Relaxed structures: P-62m Pt2Ge(10-11) on Im-3m W(110)

2 cells of Pt2Ge(10-11) on 13 of W(110), with [11-2-3] along [1-12]; the film is strained by +4.3% and −3.8% in the plane and +0.4% along its normal. The learned potential PET-MAD placed the film on the substrate, for up to three pairs of terminations. DFT then relaxed up to 6 Å on each side of the interface, with the rest of the substrate held and the rest of the film rigid, and the same atoms of each slab alone.

The interface (24 Ge, 48 Pt and 78 W atoms), relaxed in r2SCAN+rVV10:
150
Lattice="0 7.7376 0 -11.8545 2.5792 0 0 0 38.4" pbc="T T F"
W -4.558 1.292 7.097
W -1.823 1.292 7.097
W -10.942 3.872 7.097
W -8.206 3.872 7.097
W -5.47 3.872 7.097
W -2.735 3.872 7.097
W 0.001 3.872 7.097
W -9.118 6.451 7.097
W -6.382 6.451 7.097
W -3.647 6.451 7.097
W -0.911 6.451 7.097
W -10.03 9.03 7.097
W -7.294 9.03 7.097
W -11.853 2.58 9.248
W -9.118 2.58 9.248
W -6.382 2.58 9.248
W -3.646 2.58 9.248
W -0.911 2.58 9.248
W -10.03 5.16 9.248
W -7.294 5.16 9.248
W -4.558 5.16 9.248
W -1.822 5.16 9.248
W -10.941 7.739 9.248
W -8.206 7.739 9.248
W -5.47 7.739 9.248
W -2.734 7.739 9.248
W -4.559 1.29 11.476
W -1.824 1.29 11.476
W -10.943 3.869 11.476
W -8.207 3.869 11.476
W -5.471 3.869 11.476
W -2.736 3.869 11.476
W 0 3.869 11.476
W -9.119 6.448 11.476
W -6.383 6.448 11.476
W -3.647 6.448 11.476
W -0.912 6.448 11.476
W -10.031 9.027 11.476
W -7.295 9.027 11.476
W -9.122 2.583 13.707
W -6.381 2.584 13.717
W -3.651 2.573 13.719
W -0.919 2.578 13.71
W -10.03 5.156 13.701
W -7.293 5.161 13.713
W -4.56 5.16 13.714
W -1.828 5.157 13.702
W -10.943 7.739 13.712
W -8.209 7.743 13.708
W -5.476 7.742 13.714
W -2.741 7.736 13.716
W -0.006 7.737 13.714
W -2.759 3.842 15.94
W -8.202 3.883 15.938
W -11.842 6.435 15.918
W -3.662 6.437 15.943
W -0.914 6.443 15.947
W -9.116 6.46 15.931
W -7.305 9.064 15.936
W -4.573 1.29 15.978
W -1.823 1.277 15.973
W -10.958 3.854 15.952
W -5.474 3.872 15.974
W -6.37 6.466 15.951
W -10.055 9.021 15.966
W -1.794 5.08 18.045
W -9.17 2.597 18.127
W -9.986 5.148 18.101
W -7.274 5.23 18.146
W -2.781 7.673 18.141
W -8.211 7.774 18.094
W -6.369 2.625 18.207
W -3.645 2.569 18.181
W -0.887 2.588 18.151
W -10.978 7.68 18.209
W -5.518 7.775 18.161
W -4.605 5.155 18.274
W -0.012 7.693 18.254
Pt -2.014 1.324 20.229
Pt -9.026 6.486 20.243
Pt -8.219 3.87 20.253
Pt -11.19 4.699 20.33
Pt -1.611 6.307 20.295
Pt -10.084 9.058 20.308
Ge -7.506 9.135 20.262
Ge -2.391 3.904 20.356
Pt -4.163 7.153 20.41
Pt -4.742 3.222 20.592
Ge -6.009 5.348 20.578
Ge -11.829 2.651 21.449
Pt -6.703 7.375 21.799
Ge -4.681 1.129 22.121
Ge -10.592 6.355 22.177
Pt -1.126 3.007 22.252
Pt -6.818 2.543 22.37
Pt -0.285 5.562 22.625
Pt -2.522 7.649 22.715
Pt -8.575 5.104 22.773
Pt -9.121 8.347 22.863
Pt -3.671 3.118 23.196
Pt -5.793 4.99 23.164
Pt -11.456 2.711 23.84
Ge -9.05 2.99 23.772
Ge -3.476 5.685 23.81
Ge -7.428 6.829 24.241
Ge -1.55 1.722 24.315
Pt -5.055 7.653 24.322
Pt -11.098 5.372 24.41
Ge -5.562 3.078 24.885
Pt -1.736 4.335 24.925
Ge -11.462 8.129 25.003
Pt -7.453 9.312 25.023
Pt -7.772 4.611 25.467
Pt -1.845 7.191 25.467
Pt -3.474 1.924 25.857
Pt -9.401 7.082 25.857
Pt -4.268 4.767 26.23
Pt -10.196 9.925 26.23
Pt -0.413 1.687 26.724
Pt -6.34 6.846 26.724
Ge -9.945 4.875 26.78
Ge -4.018 7.454 26.78
Pt -5.877 1.894 27.39
Ge -2.286 3.552 27.386
Pt -11.804 7.052 27.39
Ge -8.213 8.711 27.386
Ge -6.332 4.515 27.722
Ge -0.405 7.095 27.722
Pt -8.501 3.439 28.113
Pt -2.574 6.019 28.113
Pt -2.675 1.224 28.436
Pt -8.603 6.382 28.436
Pt -4.297 3.829 29.052
Pt -10.224 8.987 29.052
Pt -11.736 3.662 29.5
Pt -5.809 6.241 29.5
Pt -1.241 3.479 29.677
Pt -7.168 8.637 29.677
Ge -4.861 1.425 29.773
Ge -10.788 6.583 29.773
Pt -6.795 3.61 30.33
Pt -0.868 6.189 30.33
Pt -9.374 4.681 30.525
Pt -3.447 7.26 30.525
Ge -8.904 2.307 30.913
Ge -2.976 4.886 30.913
Pt -3.149 2.408 31.223
Pt -9.076 7.566 31.223
Ge -1.405 0.706 31.309
Ge -7.333 5.864 31.309

The strained slab of P-62m Pt2Ge(10-11) alone (24 Ge and 48 Pt atoms), relaxed in r2SCAN+rVV10:
72
Lattice="0 7.7376 0 -11.8545 2.5792 0 0 0 25.6" pbc="T T F"
Pt -7.956 3.747 7.222
Pt -2.029 6.328 7.222
Ge -0.578 0.493 7.335
Ge -6.506 5.649 7.334
Pt -2.946 1.358 7.409
Pt -8.874 6.515 7.406
Ge -2.596 3.976 7.72
Ge -8.524 9.132 7.72
Pt -10.385 4.099 7.955
Pt -4.458 6.678 7.956
Pt -4.996 3.78 8.079
Pt -10.924 8.938 8.079
Ge -4.904 1.366 8.914
Pt -0.942 2.491 8.922
Ge -10.829 6.526 8.915
Pt -6.871 7.647 8.922
Pt -7.124 2.763 9.557
Pt -1.197 5.343 9.557
Pt -8.634 5.203 9.863
Pt -2.71 7.782 9.865
Pt -3.378 3.156 10.216
Pt -9.306 8.315 10.216
Pt -11.627 2.553 10.473
Pt -5.698 5.132 10.474
Ge -9.319 3.154 10.946
Ge -3.39 5.731 10.947
Ge -1.519 1.757 11.318
Pt -11.142 5.405 11.262
Ge -7.447 6.916 11.319
Pt -5.218 7.989 11.262
Ge -5.526 3.011 11.722
Ge -11.453 8.171 11.723
Pt -7.566 1.784 12.113
Pt -1.636 4.361 12.113
Pt -7.866 4.699 12.477
Pt -1.938 7.278 12.477
Pt -3.567 2.011 12.867
Pt -9.494 7.169 12.867
Pt -10.289 2.275 13.241
Pt -4.362 4.854 13.241
Pt -0.506 1.774 13.734
Pt -6.434 6.933 13.734
Ge -10.039 4.962 13.79
Ge -4.112 7.541 13.79
Pt -5.97 1.981 14.4
Ge -2.38 3.639 14.396
Pt -0.043 4.56 14.4
Ge -8.307 8.798 14.396
Ge -6.425 4.603 14.732
Ge -0.498 7.182 14.732
Pt -8.595 3.527 15.123
Pt -2.668 6.106 15.123
Pt -2.769 1.311 15.446
Pt -8.696 6.469 15.446
Pt -4.39 3.916 16.062
Pt -10.317 9.074 16.062
Pt -11.83 3.749 16.51
Pt -5.902 6.329 16.51
Pt -1.334 3.566 16.688
Pt -7.261 8.725 16.688
Ge -4.954 1.512 16.783
Ge -10.881 6.67 16.783
Pt -6.888 3.697 17.34
Pt -0.961 6.276 17.34
Pt -9.467 4.768 17.535
Pt -3.54 7.347 17.535
Ge -8.997 2.394 17.923
Ge -3.07 4.973 17.923
Pt -3.243 2.495 18.233
Pt -9.17 7.653 18.233
Ge -1.499 0.793 18.319
Ge -7.426 5.951 18.319

The interface (24 Ge, 48 Pt and 78 W atoms), relaxed in r2SCAN+rVV10:
150
Lattice="0 7.7376 0 -11.8545 2.5792 0 0 0 38.4" pbc="T T F"
W -4.558 1.292 7.226
W -1.823 1.292 7.226
W -10.942 3.872 7.226
W -8.206 3.872 7.226
W -5.47 3.872 7.226
W -2.735 3.872 7.226
W 0.001 3.872 7.226
W -9.118 6.451 7.226
W -6.382 6.451 7.226
W -3.647 6.451 7.226
W -0.911 6.451 7.226
W -10.03 9.03 7.226
W -7.294 9.03 7.226
W -11.853 2.58 9.377
W -9.118 2.58 9.377
W -6.382 2.58 9.377
W -3.646 2.58 9.377
W -0.911 2.58 9.377
W -10.03 5.16 9.377
W -7.294 5.16 9.377
W -4.558 5.16 9.377
W -1.822 5.16 9.377
W -10.941 7.739 9.377
W -8.206 7.739 9.377
W -5.47 7.739 9.377
W -2.734 7.739 9.377
W -4.559 1.29 11.605
W -1.824 1.29 11.605
W -10.943 3.869 11.605
W -8.207 3.869 11.605
W -5.471 3.869 11.605
W -2.736 3.869 11.605
W 0 3.869 11.605
W -9.119 6.448 11.605
W -6.383 6.448 11.605
W -3.647 6.448 11.605
W -0.912 6.448 11.605
W -10.031 9.027 11.605
W -7.295 9.027 11.605
W -11.853 2.583 13.832
W -9.118 2.577 13.842
W -6.38 2.576 13.838
W -3.648 2.582 13.831
W -0.912 2.584 13.839
W -10.036 5.167 13.835
W -7.301 5.16 13.834
W -4.565 5.165 13.844
W -1.823 5.169 13.844
W -10.945 7.741 13.845
W -8.206 7.742 13.848
W -5.474 7.735 13.848
W -2.734 7.738 13.842
W -8.205 3.852 16.044
W -4.557 1.282 16.058
W -1.814 1.304 16.055
W -10.939 3.876 16.053
W -5.48 3.869 16.052
W -2.735 3.89 16.056
W -0.011 3.892 16.113
W -9.115 6.468 16.063
W -6.391 6.454 16.1
W -3.648 6.451 16.117
W -0.919 6.453 16.094
W -10.032 9.032 16.09
W -7.301 9.019 16.125
W -3.624 2.595 18.21
W -10.017 5.146 18.178
W -7.356 5.097 18.245
W -11.834 2.6 18.26
W -9.12 2.597 18.346
W -6.346 2.574 18.297
W -0.918 2.598 18.307
W -4.626 5.107 18.294
W -1.857 5.19 18.346
W -5.454 7.721 18.308
W -10.949 7.77 18.335
W -2.681 7.808 18.302
W -8.241 7.689 18.366
Ge -4.244 1.285 20.312
Ge -3.122 3.975 20.434
Pt -11.091 4.134 20.353
Pt -6.491 6.227 20.377
Ge -9.865 6.522 20.437
Pt -3.707 6.463 20.378
Pt -0.955 6.889 20.433
Pt -7.306 3.697 20.498
Pt -0.547 4.151 20.546
Pt -6.855 8.829 20.48
Ge -9.277 2.109 20.836
Pt -5.167 4.575 22.123
Ge -1.468 0.742 22.18
Pt -8.887 5.125 22.183
Pt -3.247 2.379 22.327
Pt -8.957 7.829 22.358
Pt -5.053 7.963 22.437
Pt -11.03 10.016 22.521
Pt -2.426 4.945 22.812
Pt -0.067 2.609 22.937
Ge -11.776 7.727 22.926
Ge -6.91 6.526 22.968
Pt -8.296 2.527 23.218
Ge -5.848 2.519 23.223
Ge -3.729 6.724 24.023
Ge -9.994 4.23 24.167
Pt -1.258 7.005 24.242
Pt -6.967 4.563 24.337
Ge -2.278 2.989 24.693
Pt -10.393 6.845 24.771
Ge -8.341 8.225 24.847
Pt -4.329 1.546 24.876
Pt -4.228 4.536 25.14
Pt -10.429 9.717 25.314
Pt -0.261 1.931 25.651
Pt -6.188 7.089 25.651
Pt -6.983 2.195 26.025
Pt -1.056 4.774 26.025
Pt -9.052 4.367 26.411
Pt -3.124 6.946 26.411
Ge -6.668 4.85 26.682
Ge -0.741 7.429 26.682
Pt -2.749 1.98 27.197
Ge -10.965 6.154 27.228
Pt -8.676 7.138 27.197
Ge -5.038 8.733 27.228
Ge -9.114 2.105 27.505
Ge -3.186 4.684 27.505
Pt -5.184 3.438 28.137
Pt -11.111 8.597 28.137
Pt -11.103 3.828 28.272
Pt -5.176 6.407 28.272
Pt -1.173 3.893 28.672
Pt -7.1 9.052 28.672
Pt -7.946 4.058 28.886
Pt -2.019 6.637 28.886
Ge -1.608 1.427 29.483
Ge -7.535 6.585 29.483
Pt -9.932 6.008 29.595
Pt -4.005 8.588 29.595
Pt -3.208 3.293 30.494
Pt -5.826 4.905 30.485
Pt -9.135 8.451 30.494
Pt -11.753 10.063 30.485
Ge -9.909 3.84 30.809
Ge -3.982 6.419 30.809
Ge -5.332 2.497 31.143
Pt -0.297 2.764 31.067
Ge -11.259 7.655 31.143
Pt -6.224 7.922 31.067
Pt -7.726 2.783 31.197
Pt -1.799 5.362 31.197

The strained slab of P-62m Pt2Ge(10-11) alone (24 Ge and 48 Pt atoms), relaxed in r2SCAN+rVV10:
72
Lattice="0 7.7376 0 -11.8545 2.5792 0 0 0 25.6" pbc="T T F"
Ge -5.491 8.395 7.024
Pt -5.76 5.994 7.471
Pt -11.539 4.212 7.601
Ge -11.739 6.649 7.948
Ge -1.72 0.471 8.079
Ge -9.548 2.818 8.183
Ge -3.868 4.606 8.212
Pt -7.581 8.996 8.206
Pt -1.674 5.766 8.256
Pt -4.994 2.41 8.645
Pt -2.166 2.893 8.551
Pt -7.28 3.966 8.59
Pt -3.884 7.47 8.837
Ge -7.637 6.661 8.892
Pt -9.624 5.356 9.05
Pt -10.119 8.143 9.091
Pt -11.639 2.597 9.82
Pt -5.325 5.273 10.179
Pt -0.193 3.128 10.371
Pt -6.194 8.162 10.394
Pt -2.171 0.985 10.691
Pt -8.474 2.439 10.663
Pt -2.494 5.035 10.732
Ge -6.1 3.079 10.92
Ge -0.133 5.678 10.98
Pt -7.926 5.709 11.238
Ge -10.099 4.332 11.336
Ge -3.989 7.078 11.376
Ge -2.365 3.024 12.095
Ge -8.266 8.16 12.061
Pt -4.437 1.757 12.188
Pt -10.312 6.899 12.179
Pt -10.562 9.835 12.521
Pt -4.544 4.611 12.701
Pt -0.271 1.976 12.956
Pt -6.198 7.135 12.956
Pt -6.993 2.24 13.33
Pt -1.066 4.819 13.33
Pt -9.062 4.412 13.716
Pt -3.134 6.991 13.716
Ge -6.678 4.895 13.987
Ge -0.751 7.474 13.987
Pt -2.759 2.025 14.501
Ge -10.975 6.199 14.533
Pt -8.686 7.183 14.501
Ge -5.048 8.778 14.533
Ge -9.124 2.15 14.809
Ge -3.197 4.73 14.809
Pt -5.194 3.483 15.442
Pt -11.121 8.642 15.442
Pt -11.113 3.873 15.577
Pt -5.186 6.452 15.577
Pt -1.183 3.939 15.977
Pt -7.11 9.097 15.977
Pt -7.956 4.103 16.191
Pt -2.029 6.682 16.191
Ge -1.618 1.472 16.788
Ge -7.545 6.63 16.788
Pt -4.015 0.895 16.9
Pt -9.942 6.054 16.9
Pt -3.218 3.338 17.799
Pt -5.836 4.95 17.79
Pt -9.145 8.496 17.799
Pt -11.763 10.108 17.79
Ge -9.919 3.885 18.114
Ge -3.992 6.464 18.114
Ge -5.342 2.542 18.448
Pt -0.307 2.809 18.372
Ge -11.269 7.701 18.448
Pt -6.235 7.967 18.372
Pt -7.736 2.828 18.502
Pt -1.809 5.407 18.502
